Relaxed crystal structures

BaGaAlS4 (P4/nbm), relaxed in r2SCAN:
{"group": "P4/nbm", "origin": 2, "cell": {"a": 7.815, "c": 5.952}, "sites": [["Ba", "2a", 0.25, 0.25, 0], ["Ga", "2d", 0.75, 0.25, 0.5], ["Al", "2c", 0.75, 0.25, 0], ["S", "8m", 0.0941, 0.9059, 0.2457]]}

HgGaAlS4 (I-4), relaxed in r2SCAN:
{"group": "I-4", "cell": {"a": 5.582, "c": 10.266}, "sites": [["Hg", "2a", 0, 0, 0], ["Ga", "2c", 0, 0.5, 0.25], ["Al", "2b", 0, 0, 0.5], ["S", "8g", 0.2234, 0.2305, 0.3653]]}

GaAlSe3 (Cc), relaxed in r2SCAN:
{"group": "Cc", "cell": {"a": 6.722, "b": 11.836, "c": 6.685, "beta": 108.37}, "sites": [["Ga", "4a", 0, 0.248, 0], ["Al", "4a", 0.0316, 0.415, 0.5044], ["Se", "4a", 0.376, 0.0776, 0.6225], ["Se", "4a", 0.3874, 0.2546, 0.1135], ["Se", "4a", 0.3949, 0.4138, 0.6406]]}

SrGaAlSe4 (P4/nbm), relaxed in r2SCAN:
{"group": "P4/nbm", "origin": 2, "cell": {"a": 7.807, "c": 6.226}, "sites": [["Sr", "2a", 0.25, 0.25, 0], ["Ga", "2d", 0.75, 0.25, 0.5], ["Al", "2c", 0.75, 0.25, 0], ["Se", "8m", 0.0831, 0.9169, 0.246]]}
